Relaxed crystal structures

YbOBr (P4/nmm), relaxed in PBE:
{"group": "P4/nmm", "origin": 2, "cell": {"a": 3.787, "c": 9.436}, "sites": [["Yb", "2c", 0.25, 0.25, 0.1233], ["O", "2a", 0.75, 0.25, 0], ["Br", "2c", 0.25, 0.25, 0.7]]}

LaOsSi (P4/nmm), relaxed in PBE:
{"group": "P4/nmm", "origin": 2, "cell": {"a": 4.253, "c": 7.225}, "sites": [["La", "2c", 0.25, 0.25, 0.6834], ["Os", "2a", 0.75, 0.25, 0], ["Si", "2c", 0.25, 0.25, 0.1681]]}

YOsSi (P4/nmm), relaxed in PBE:
{"group": "P4/nmm", "origin": 2, "cell": {"a": 4.182, "c": 6.666}, "sites": [["Y", "2c", 0.25, 0.25, 0.6757], ["Os", "2a", 0.75, 0.25, 0], ["Si", "2c", 0.25, 0.25, 0.1921]]}

TaSiAs (P4/nmm), relaxed in PBE:
{"group": "P4/nmm", "origin": 2, "cell": {"a": 3.514, "c": 7.921}, "sites": [["Ta", "2c", 0.25, 0.25, 0.254], ["Si", "2a", 0.75, 0.25, 0], ["As", "2c", 0.25, 0.25, 0.6115]]}

LaIrSi (P4/nmm), no spin, relaxed in PBE:
{"group": "P4/nmm", "origin": 2, "cell": {"a": 4.107, "c": 7.783}, "sites": [["La", "2c", 0.25, 0.25, 0.6836], ["Ir", "2a", 0.75, 0.25, 0], ["Si", "2c", 0.25, 0.25, 0.1727]]}

LaOsP (P4/nmm), relaxed in PBE:
{"group": "P4/nmm", "origin": 2, "cell": {"a": 4.052, "c": 8.188}, "sites": [["La", "2c", 0.25, 0.25, 0.7001], ["Os", "2a", 0.75, 0.25, 0], ["P", "2c", 0.25, 0.25, 0.154]]}

LaIrB (P4/nmm), no spin, relaxed in PBE:
{"group": "P4/nmm", "origin": 2, "cell": {"a": 3.887, "c": 8.092}, "sites": [["La", "2c", 0.25, 0.25, 0.6986], ["Ir", "2a", 0.75, 0.25, 0], ["B", "2c", 0.25, 0.25, 0.1241]]}

YOsCl (P4/nmm), no spin, relaxed in PBE:
{"group": "P4/nmm", "origin": 2, "cell": {"a": 3.637, "c": 10.737}, "sites": [["Y", "2c", 0.25, 0.25, 0.2173], ["Os", "2a", 0.75, 0.25, 0], ["Cl", "2c", 0.25, 0.25, 0.6564]]}

YCoB (P4/nmm), relaxed in PBE:
{"group": "P4/nmm", "origin": 2, "cell": {"a": 3.534, "c": 7.601}, "sites": [["Y", "2c", 0.25, 0.25, 0.6996], ["Co", "2a", 0.75, 0.25, 0], ["B", "2c", 0.25, 0.25, 0.1275]]}

YFeC (P4/nmm), relaxed in PBE:
{"group": "P4/nmm", "origin": 2, "cell": {"a": 3.394, "c": 7.73}, "sites": [["Y", "2c", 0.25, 0.25, 0.6982], ["Fe", "2a", 0.75, 0.25, 0], ["C", "2c", 0.25, 0.25, 0.1287]]}

LaRuC (P4/nmm), no spin, relaxed in PBE:
{"group": "P4/nmm", "origin": 2, "cell": {"a": 3.747, "c": 8.405}, "sites": [["La", "2c", 0.25, 0.25, 0.7083], ["Ru", "2a", 0.75, 0.25, 0], ["C", "2c", 0.25, 0.25, 0.1183]]}

ZrFeB (P4/nmm), relaxed in PBE:
{"group": "P4/nmm", "origin": 2, "cell": {"a": 3.43, "c": 6.455}, "sites": [["Zr", "2c", 0.25, 0.25, 0.6608], ["Fe", "2a", 0.75, 0.25, 0], ["B", "2c", 0.25, 0.25, 0.2035]]}
